Relaxed structures: P-3m1 SnS2(0001) on R-3 Te4O9(0001)

7 cells of SnS2(0001) on 1 of Te4O9(0001), with [1-540] along [11-20]; the film is strained by −4.1% and −4.1% in the plane and +4.0% along its normal. The learned potential PET-MAD placed the film on the substrate, for up to three pairs of terminations. DFT then relaxed up to 6 Å on each side of the interface, with the rest of the substrate held and the rest of the film rigid, and the same atoms of each slab alone.

The interface (72 O, 56 S, 28 Sn and 32 Te atoms), relaxed in r2SCAN+rVV10:
188
Lattice="9.2981 0 0 -4.649 8.0524 0 0 0 56" pbc="T T F"
O 1.53 0.21 7.18
O 8.354 1.224 7.184
O 4.066 6.623 7.182
Te 3.478 0.423 7.457
Te 7.194 2.804 7.461
Te 3.279 4.831 7.458
O -0.548 3.93 7.588
O 1.523 5.611 7.584
O -0.976 6.564 7.587
O 5.541 0.715 7.973
O 2.498 2.897 7.969
O 5.911 4.444 7.973
Te 0.001 0.003 8.303
Te 0.001 5.372 8.794
O 3.242 0.77 9.317
O 7.009 2.426 9.321
O 3.695 4.864 9.317
O 0.484 1.473 9.507
O -3.614 6.903 9.505
O 3.138 7.741 9.511
Te 6.106 0.572 9.79
Te 2.091 2.484 9.787
Te 5.755 5.006 9.79
O 0.901 4.12 9.925
O -1.53 5.22 9.928
O 0.635 6.774 9.929
O 4.01 1.288 12.074
O 6.178 2.829 12.074
O 3.759 3.936 12.074
Te -1.124 3.078 12.24
Te 2.545 5.54 12.24
Te -1.421 7.487 12.24
O 1.516 0.257 12.446
O 8.317 1.185 12.446
O 4.113 6.611 12.446
O 0.93 3.285 12.743
O -2.269 5.605 12.743
O 1.339 7.215 12.743
Te 4.649 2.684 13.19
Te 0 0 13.627
O -1.339 3.522 14.074
O 2.269 5.132 14.074
O -0.93 7.451 14.074
O 5.63 1.499 14.371
O 3.132 2.427 14.371
O 5.185 4.126 14.371
Te 1.421 3.25 14.577
Te -2.545 5.197 14.577
Te 1.124 7.658 14.577
O 0.639 1.396 14.744
O -3.759 6.801 14.744
O 3.12 7.908 14.744
O -0.639 3.972 16.886
O 1.529 5.513 16.886
O -0.89 6.62 16.886
Te 2.545 0.172 17.053
Te 7.877 2.118 17.053
Te 3.525 5.762 17.053
O 4.113 1.242 17.258
O 6.165 2.941 17.258
O 3.668 3.869 17.258
O 7.029 0.236 17.556
O 1.339 1.847 17.556
O 5.579 5.969 17.556
Te 0 5.368 18.003
Te 4.649 2.684 18.439
O -0.93 2.083 18.886
O 3.31 6.206 18.886
O -2.38 7.816 18.886
O 0.981 4.183 19.184
O -1.517 5.111 19.184
O 0.536 6.81 19.184
Te 1.124 2.29 19.39
Te -3.228 5.934 19.39
Te 2.104 7.881 19.39
O 5.539 1.433 19.556
O 3.12 2.539 19.556
O 5.288 4.08 19.556
O 1.529 0.136 21.719
O 8.413 1.258 21.719
O 4 6.658 21.719
Te 3.532 0.373 21.842
Te 7.206 2.875 21.841
Te 3.205 4.804 21.842
O -0.511 3.917 22.102
O 1.512 5.651 22.103
O -1.003 6.536 22.102
O 5.594 0.527 22.317
O 2.306 2.943 22.317
O 6.043 4.583 22.32
Te 9.296 0 22.844
Te -0.001 5.368 23.3
O 3.37 0.911 23.661
O 6.822 2.464 23.66
O 3.752 4.677 23.661
O 0.563 1.427 24.042
O -3.697 6.851 24.041
O 3.129 7.83 24.043
Te 6.025 0.544 24.164
Te 2.105 2.56 24.164
Te 5.812 4.949 24.166
O 0.901 4.121 24.413
O -1.532 5.213 24.412
O 0.628 6.772 24.413
S 4.628 2.736 27.325
S -1.351 3.861 27.329
S 1.993 5.045 27.326
S -0.705 7.351 27.325
S 7.299 0.43 27.364
S 1.294 1.579 27.364
S 5.292 6.199 27.36
Sn 5.287 0.811 28.847
Sn 2.63 3.128 28.849
Sn 5.966 4.27 28.849
Sn -0.021 5.42 28.808
Sn -0.691 1.977 28.885
Sn 3.297 6.561 28.877
Sn -2.669 7.722 28.877
S -0.02 0.05 30.388
S 3.305 1.217 30.372
S 6.603 2.351 30.375
S 0.644 3.523 30.367
S 3.974 4.643 30.373
S -1.998 5.796 30.365
S 1.291 6.946 30.363
S 7.286 0.441 33.531
S 1.309 1.592 33.531
S 4.63 2.742 33.531
S -1.347 3.892 33.531
S 1.973 5.043 33.531
S 5.294 6.193 33.531
S -0.683 7.343 33.531
Sn 5.294 0.827 35.05
Sn -0.684 1.977 35.05
Sn 2.637 3.127 35.05
Sn 5.958 4.278 35.05
Sn -0.02 5.428 35.05
Sn 3.301 6.578 35.05
Sn -2.676 7.729 35.05
S -0.021 0.06 36.568
S 3.3 1.211 36.568
S 6.621 2.361 36.568
S 0.644 3.511 36.568
S 3.964 4.662 36.568
S -2.013 5.812 36.568
S 1.308 6.962 36.568
S 7.286 0.441 39.697
S 1.309 1.592 39.697
S 4.63 2.742 39.697
S -1.347 3.892 39.697
S 1.973 5.043 39.697
S 5.294 6.193 39.697
S -0.683 7.343 39.697
Sn 5.294 0.827 41.216
Sn -0.684 1.977 41.216
Sn 2.637 3.127 41.216
Sn 5.958 4.278 41.216
Sn -0.02 5.428 41.216
Sn 3.301 6.578 41.216
Sn -2.676 7.729 41.216
S -0.021 0.06 42.734
S 3.3 1.211 42.734
S 6.621 2.361 42.734
S 0.644 3.511 42.734
S 3.964 4.662 42.734
S -2.013 5.812 42.734
S 1.308 6.962 42.734
S 7.286 0.444 45.879
S 1.309 1.595 45.879
S 4.63 2.745 45.879
S -1.348 3.895 45.879
S 1.973 5.046 45.879
S 5.294 6.196 45.879
S -0.684 7.346 45.879
Sn 5.296 0.83 47.397
Sn -0.682 1.98 47.397
Sn 2.639 3.13 47.397
Sn 5.96 4.281 47.397
Sn -0.018 5.431 47.397
Sn 3.303 6.581 47.397
Sn -2.674 7.732 47.397
S -0.019 0.063 48.915
S 3.302 1.213 48.915
S 6.623 2.363 48.915
S 0.645 3.514 48.915
S 3.966 4.664 48.915
S -2.011 5.814 48.915
S 1.309 6.965 48.915

The strained slab of P-3m1 SnS2(0001) alone (56 S and 28 Sn atoms), relaxed in r2SCAN+rVV10:
84
Lattice="9.2981 0 0 -4.649 8.0524 0 0 0 34.56" pbc="T T F"
S 7.263 0.459 6.539
S 1.287 1.608 6.539
S 4.607 2.76 6.539
S -1.369 3.909 6.539
S 1.952 5.06 6.539
S 5.272 6.21 6.54
S -0.706 7.36 6.538
Sn 5.273 0.844 8.056
Sn -0.704 1.993 8.056
Sn 2.617 3.144 8.056
Sn 5.939 4.294 8.056
Sn -0.04 5.444 8.056
Sn 3.281 6.596 8.056
Sn -2.696 7.745 8.057
S -0.041 0.076 9.574
S 3.28 1.226 9.575
S 6.601 2.376 9.574
S 0.624 3.528 9.575
S 3.944 4.678 9.573
S -2.032 5.827 9.575
S 1.287 6.978 9.574
S 7.259 0.457 12.637
S 1.281 1.608 12.637
S 4.602 2.758 12.637
S -1.375 3.908 12.637
S 1.945 5.059 12.637
S 5.266 6.209 12.637
S -0.711 7.359 12.637
Sn 5.266 0.843 14.156
Sn -0.712 1.993 14.156
Sn 2.609 3.144 14.156
Sn 5.93 4.294 14.156
Sn -0.047 5.444 14.156
Sn 3.273 6.595 14.156
Sn -2.704 7.745 14.156
S 9.249 0.076 15.675
S 3.272 1.227 15.675
S 6.593 2.377 15.675
S 0.616 3.527 15.675
S 3.936 4.678 15.675
S -2.041 5.828 15.675
S 1.28 6.978 15.675
S 7.259 0.457 18.804
S 1.281 1.608 18.804
S 4.602 2.758 18.804
S -1.375 3.908 18.804
S 1.945 5.059 18.804
S 5.266 6.209 18.804
S -0.711 7.359 18.804
Sn 5.266 0.843 20.323
Sn -0.712 1.993 20.323
Sn 2.609 3.144 20.323
Sn 5.93 4.294 20.323
Sn -0.047 5.444 20.323
Sn 3.273 6.595 20.323
Sn -2.704 7.745 20.323
S 9.249 0.076 21.841
S 3.272 1.227 21.841
S 6.593 2.377 21.841
S 0.616 3.527 21.841
S 3.936 4.678 21.841
S -2.041 5.828 21.841
S 1.28 6.978 21.841
S 7.258 0.46 24.986
S 1.281 1.611 24.986
S 4.602 2.761 24.986
S -1.376 3.911 24.986
S 1.945 5.062 24.986
S 5.266 6.212 24.986
S -0.711 7.362 24.986
Sn 5.268 0.846 26.504
Sn -0.71 1.996 26.504
Sn 2.611 3.146 26.504
Sn 5.932 4.297 26.504
Sn -0.045 5.447 26.504
Sn 3.275 6.598 26.504
Sn -2.702 7.748 26.504
S 9.251 0.079 28.022
S 3.274 1.229 28.022
S 6.595 2.379 28.022
S 0.617 3.53 28.022
S 3.938 4.68 28.022
S -2.039 5.83 28.022
S 1.282 6.981 28.022
